Relaxed structures: R-3c TeO3(0001) on P3121 AlPO4(0001)

2 cells of TeO3(0001) on 2 of AlPO4(0001), with [2-1-10] along [2-1-10]; the film is strained by +0.2% and +0.2% in the plane and −0.9% along its normal. The learned potential PET-MAD placed the film on the substrate, for up to three pairs of terminations. DFT then relaxed up to 6 Å on each side of the interface, with the rest of the substrate held and the rest of the film rigid, and the same atoms of each slab alone.

The interface (12 Al, 102 O, 12 P and 18 Te atoms), relaxed in r2SCAN+rVV10:
144
Lattice="-2.446 4.2365 0 -7.3379 -4.2365 0 0 0 56" pbc="T T F"
O -7.253 0.199 7.486
O -1.966 0.262 7.744
O -3.708 -1.406 8.838
P -7.622 -0.267 8.809
Al -0.705 0.899 8.828
O -8.403 -1.627 8.868
P -2.92 -0.179 8.899
O -6.313 -3.398 9.437
O -3.616 1.078 9.444
O -6.567 -0.412 9.932
O -1.594 -0.312 9.976
Al -6.031 -1.939 10.619
Al -3.649 2.307 10.664
O -4.549 -1.753 11.452
O -2.12 2.515 11.46
O -7.143 -2.449 11.892
O -4.676 1.803 11.965
P -6.07 1.966 12.544
P -1.183 1.973 12.532
O -6.548 0.618 13.067
O -1.656 0.618 13.067
O -8.492 -1.275 13.7
O -3.6 -1.275 13.7
Al -7.527 0 14.369
Al -2.635 0 14.369
O -6.046 -2.962 15.038
O -3.6 1.275 15.038
O -6.548 -0.618 15.672
O -1.656 -0.618 15.672
P -6.019 -1.952 16.183
P -3.573 2.284 16.183
O -4.599 -1.743 16.694
O -2.153 2.494 16.694
O -6.88 -2.48 17.328
O -4.434 1.756 17.328
Al -6.021 1.955 17.997
Al -1.129 1.955 17.997
O -6.642 0.482 18.666
O -1.75 0.481 18.666
O -8.421 -1.125 19.3
O -3.529 -1.125 19.3
P -7.529 0 19.811
P -2.638 0 19.811
O -5.975 -3.111 20.322
O -3.529 1.125 20.322
O -6.642 -0.482 20.956
O -1.75 -0.481 20.956
Al -6.021 -1.955 21.625
Al -3.575 2.282 21.625
O -4.434 -1.756 22.294
O -1.988 2.48 22.294
O -7.045 -2.494 22.927
O -4.599 1.743 22.927
P -6.021 1.947 23.443
P -1.128 1.953 23.443
O -1.663 0.614 23.95
O -6.543 0.606 23.959
O -8.496 -1.28 24.597
O -3.607 -1.284 24.597
Al -2.655 0.015 25.246
Al -7.534 0.006 25.265
O -6.1 -2.955 25.869
O -3.671 1.269 25.889
O -6.61 -0.627 26.61
O -1.674 -0.604 26.56
P -6.136 -2.004 27.071
P -3.825 2.222 27.073
O -2.303 2.366 27.629
O -4.793 -1.935 27.742
O -7.243 -2.642 27.991
O -4.779 1.73 28.086
Te -1.343 1.982 29.244
Al -6.269 1.993 29.288
O -7.88 -0.804 29.994
O -0.71 0.418 30.001
O -2.95 -0.908 30.115
O -5.666 0.525 30.082
O -5.415 -2.139 30.19
O -2.963 2.017 30.193
Te -6.188 -0.827 31.207
Te -3.967 3.348 31.27
O -7.026 -2.233 32.291
O -7.185 0.423 32.314
O -4.598 1.933 32.35
O -2.327 3.509 32.259
O -4.685 -0.753 32.386
O -2.268 0.48 32.369
Te -8.761 0.58 33.378
Te -3.852 0.559 33.462
O -5.422 -2.358 34.492
O -8.088 -0.848 34.484
O -3.134 -0.847 34.534
O -5.43 0.659 34.537
O -0.536 0.676 34.509
O -2.991 1.895 34.508
Te -6.309 1.983 35.604
Te -1.417 1.983 35.604
O -7.157 -2.165 36.674
O -4.709 -0.935 36.693
O -7.06 0.569 36.681
O -2.168 0.569 36.681
O -4.711 2.071 36.674
O -2.263 3.301 36.693
Te -6.309 -0.843 37.76
Te -3.863 3.394 37.76
O -5.557 -2.252 38.84
O -7.907 -0.751 38.829
O -3.015 -0.751 38.829
O -5.462 0.48 38.846
O -0.571 0.48 38.846
O -3.111 1.984 38.84
Te -8.755 0.571 39.914
Te -3.863 0.571 39.914
O -7.155 -2.348 41.003
O -4.614 -0.843 40.99
O -7.157 0.659 40.983
O -2.265 0.659 40.983
O -4.709 1.889 41.003
O -2.168 3.393 40.99
Te -6.309 1.982 42.069
Te -1.417 1.981 42.069
O -3.013 -0.905 43.149
O -5.439 -2.195 43.212
O -7.874 -0.927 43.184
O -5.584 0.573 43.172
O -0.697 0.574 43.184
O -2.992 2.057 43.181
Te -6.284 -0.834 44.266
Te -3.883 3.386 44.257
O -4.616 1.946 45.294
O -2.277 3.452 45.346
O -7.09 -2.208 45.436
O -4.699 -0.736 45.371
O -7.172 0.483 45.391
O -2.219 0.473 45.414
Te -8.786 0.568 46.403
Te -3.823 0.623 46.489
O -5.507 -2.286 47.524
O -3.101 -0.915 47.555
O -5.558 0.423 47.575
O -3.172 1.737 47.746
O -8.538 -0.629 47.907
O -7.432 -4.043 47.953
Te -6.314 1.893 48.469

The strained slab of R-3c TeO3(0001) alone (54 O and 18 Te atoms), relaxed in r2SCAN+rVV10:
72
Lattice="-2.446 4.2365 0 -7.3379 -4.2365 0 0 0 33.6" pbc="T T F"
Te -1.472 1.464 7.246
O -2.426 -0.339 7.722
O -5.465 -0.052 7.702
O -5.229 -1.632 7.792
O -7.914 -1.156 8.018
O -3.062 2.072 8.049
O -7.561 -3.69 8.343
Te -6.382 -0.91 9.144
Te -3.773 3.405 9.196
O -7.253 0.505 10.113
O -4.774 -0.728 10.24
O -4.596 1.974 10.174
O -2.262 0.469 10.29
O -7.016 -2.236 10.365
O -2.282 3.392 10.402
Te -3.876 0.56 11.32
Te -8.739 0.546 11.375
O -5.416 -2.368 12.431
O -3.18 -0.856 12.422
O -5.45 0.675 12.415
O -8.017 -0.84 12.468
O -0.527 0.658 12.47
O -3.003 1.858 12.452
Te -6.305 1.975 13.535
Te -1.413 1.975 13.535
O -7.154 -2.172 14.604
O -4.706 -0.943 14.624
O -7.057 0.562 14.612
O -2.165 0.562 14.612
O -4.708 2.064 14.604
O -2.26 3.294 14.624
Te -6.306 -0.85 15.691
Te -3.86 3.386 15.691
O -5.553 -2.26 16.77
O -7.904 -0.758 16.76
O -3.012 -0.758 16.76
O -5.459 0.473 16.777
O -0.567 0.473 16.777
O -3.107 1.977 16.77
Te -8.751 0.563 17.845
Te -3.859 0.563 17.845
O -7.152 -2.355 18.934
O -4.611 -0.851 18.921
O -7.154 0.652 18.914
O -2.262 0.652 18.914
O -4.706 1.882 18.934
O -2.165 3.386 18.921
Te -6.306 1.974 20
Te -1.414 1.974 20
O -5.435 -2.202 21.143
O -7.87 -0.934 21.114
O -3.01 -0.912 21.08
O -5.581 0.566 21.102
O -0.693 0.567 21.114
O -2.988 2.05 21.112
Te -6.28 -0.842 22.197
Te -3.88 3.378 22.188
O -4.612 1.938 23.225
O -4.696 -0.743 23.302
O -7.169 0.475 23.322
O -2.215 0.466 23.345
O -2.274 3.444 23.277
O -7.087 -2.215 23.367
Te -8.783 0.561 24.334
Te -3.819 0.616 24.42
O -5.503 -2.293 25.455
O -3.098 -0.922 25.486
O -5.555 0.416 25.506
O -3.169 1.73 25.677
O -8.535 -0.636 25.838
O -7.429 -4.05 25.884
Te -6.31 1.886 26.399

The interface (12 Al, 102 O, 12 P and 18 Te atoms), relaxed in r2SCAN+rVV10:
144
Lattice="-2.446 4.2365 0 -7.3379 -4.2365 0 0 0 56" pbc="T T F"
O -7.253 0.199 7.318
O -1.966 0.262 7.575
P -7.622 -0.267 8.641
O -8.403 -1.627 8.7
O -3.708 -1.406 8.67
P -2.92 -0.179 8.731
Al -0.705 0.899 8.66
O -6.313 -3.398 9.269
O -3.616 1.078 9.276
O -6.567 -0.412 9.764
O -1.594 -0.312 9.808
Al -6.031 -1.939 10.451
Al -3.649 2.307 10.495
O -4.549 -1.753 11.284
O -2.12 2.515 11.292
O -7.143 -2.449 11.724
O -4.676 1.803 11.797
P -6.07 1.966 12.376
P -1.183 1.973 12.364
O -6.548 0.618 12.898
O -1.656 0.618 12.898
O -8.492 -1.275 13.532
O -3.6 -1.275 13.532
Al -7.527 0 14.201
Al -2.635 0 14.201
O -6.046 -2.962 14.87
O -3.6 1.275 14.87
O -6.548 -0.618 15.504
O -1.656 -0.618 15.504
P -6.019 -1.952 16.015
P -3.573 2.284 16.015
O -4.599 -1.743 16.526
O -2.153 2.494 16.526
O -6.88 -2.48 17.16
O -4.434 1.756 17.16
Al -6.021 1.955 17.829
Al -1.129 1.955 17.829
O -6.642 0.482 18.498
O -1.75 0.481 18.498
O -8.421 -1.125 19.131
O -3.529 -1.125 19.131
P -7.529 0 19.643
P -2.638 0 19.643
O -5.975 -3.111 20.154
O -3.529 1.125 20.154
O -6.642 -0.482 20.787
O -1.75 -0.481 20.787
Al -6.021 -1.955 21.456
Al -3.575 2.282 21.456
O -4.434 -1.756 22.126
O -1.988 2.48 22.126
O -7.045 -2.494 22.759
O -4.599 1.743 22.759
P -8.367 -1.916 23.291
P -3.473 -1.941 23.308
O -8.161 -0.527 23.851
O -3.181 -0.607 23.991
O -6.486 1.366 24.37
O -1.529 1.381 24.353
Al -7.905 0.643 25.08
Al -2.127 0.014 25.234
O -2.921 3.49 25.671
O -6.519 -2.386 25.805
O -7.467 -0.203 26.549
O -3.057 1.006 26.466
O -4.888 2.813 26.705
P -6.403 -1.244 26.8
O -5.027 -0.648 26.794
P -3.352 2.508 26.767
Al -3.612 -0.386 27.909
O -2.595 2.747 28.111
O -6.859 -1.815 28.255
O -4.469 1.028 28.798
O -4.316 -1.79 28.926
O -2.172 -0.286 28.996
Te -3.797 2.475 29.756
Te -5.846 -1.71 29.898
O -7.794 0.928 30.725
O -2.643 3.742 30.713
O -7.551 -1.663 30.773
O -2.91 1.198 31.014
O -5.245 -0.363 31.062
O -5.181 2.525 31.109
Te -8.516 -0.401 31.944
Te -3.559 -0.28 32.031
O -6.937 -3.275 32.999
O -4.308 -1.727 33.103
O -6.96 -0.226 33.071
O -1.986 -0.236 33.115
O -1.842 2.474 33.084
O -4.444 0.977 33.164
Te -6.053 1.085 34.171
Te -1.128 1.072 34.188
O -7.638 -1.83 35.277
O -5.286 -0.325 35.27
O -7.636 1.176 35.26
O -2.744 1.176 35.26
O -5.192 2.407 35.277
O -2.84 3.911 35.27
Te -6.038 -1.739 36.345
Te -3.592 2.498 36.345
O -6.789 -3.153 37.421
O -4.44 -1.65 37.414
O -6.884 -0.421 37.434
O -1.992 -0.421 37.434
O -4.343 1.084 37.421
O -1.994 2.586 37.414
Te -8.485 -0.328 38.5
Te -3.593 -0.328 38.5
O -7.732 -1.737 39.58
O -5.19 -0.236 39.569
O -7.638 0.995 39.587
O -2.746 0.995 39.587
O -5.286 2.499 39.58
O -2.744 4.001 39.569
Te -6.038 1.085 40.654
Te -1.146 1.085 40.654
O -6.886 -3.062 41.723
O -4.438 -1.833 41.743
O -6.789 -0.328 41.731
O -1.897 -0.328 41.731
O -4.44 1.174 41.723
O -1.992 2.404 41.743
Te -6.024 -1.727 42.808
Te -3.605 2.503 42.805
O -7.614 -1.664 43.916
O -5.166 -0.409 43.946
O -7.725 1.111 43.939
O -2.729 3.832 43.894
O -2.854 1.129 43.959
O -5.174 2.593 43.966
Te -8.477 -0.331 44.955
Te -3.578 -0.283 45.046
O -6.879 -3.229 46.024
O -6.924 -0.288 46.143
O -1.993 -0.233 46.17
O -4.453 1.005 46.194
O -1.843 2.618 46.247
O -4.348 -1.641 46.257
Te -6.149 1.079 47.209
Te -1.096 1.144 47.211
O -5.642 -3.061 48.403
O -6.816 -2.417 48.469
O -2.213 1.107 48.622

The strained slab of R-3c TeO3(0001) alone (54 O and 18 Te atoms), relaxed in r2SCAN+rVV10:
72
Lattice="-2.446 4.2365 0 -7.3379 -4.2365 0 0 0 33.6" pbc="T T F"
O -5.997 -1.746 6.62
O -2.865 3.373 6.808
O -4.59 1.045 7.108
Te -3.687 2.314 7.986
Te -6.006 -1.717 8.376
O -2.825 -1.561 9.12
O -7.695 -1.655 9.171
O -7.773 0.966 9.159
O -2.824 1.125 9.307
O -5.2 -0.373 9.366
O -2.788 3.749 9.37
Te -8.602 -0.37 10.387
Te -3.502 -0.3 10.368
O -4.261 -1.751 11.42
O -6.966 -0.236 11.431
O -4.464 0.978 11.444
O -6.904 -3.216 11.476
O -1.993 -0.266 11.525
O -1.862 2.452 11.509
Te -6.042 1.069 12.539
Te -1.134 1.069 12.588
O -7.634 1.167 13.645
O -2.742 1.167 13.645
O -7.635 -1.839 13.663
O -5.283 -0.335 13.656
O -5.189 2.397 13.663
O -2.837 3.902 13.656
Te -6.035 -1.749 14.73
Te -3.589 2.488 14.73
O -6.787 -3.162 15.807
O -4.438 -1.66 15.799
O -6.882 -0.43 15.819
O -1.99 -0.43 15.819
O -4.341 1.074 15.807
O -1.992 2.577 15.799
Te -8.482 -0.338 16.886
Te -3.59 -0.338 16.886
O -7.729 -1.747 17.965
O -5.188 -0.245 17.954
O -7.635 0.985 17.972
O -2.743 0.985 17.972
O -5.283 2.49 17.965
O -2.742 3.991 17.954
Te -6.035 1.076 19.04
Te -1.143 1.076 19.04
O -6.884 -3.072 20.109
O -4.436 -1.842 20.129
O -6.787 -0.338 20.116
O -1.895 -0.338 20.116
O -4.438 1.165 20.109
O -1.99 2.394 20.129
Te -6.022 -1.737 21.193
Te -3.602 2.493 21.191
O -7.612 -1.674 22.302
O -5.163 -0.418 22.331
O -7.723 1.101 22.324
O -2.852 1.12 22.345
O -2.727 3.822 22.28
O -5.172 2.583 22.352
Te -8.474 -0.341 23.341
Te -3.576 -0.293 23.431
O -6.877 -3.239 24.409
O -6.922 -0.297 24.529
O -4.346 -1.651 24.642
O -1.991 -0.242 24.556
O -4.451 0.996 24.58
O -1.84 2.609 24.632
Te -6.146 1.069 25.595
Te -1.094 1.134 25.596
O -5.639 -3.071 26.789
O -6.814 -2.427 26.855
O -2.211 1.098 27.008
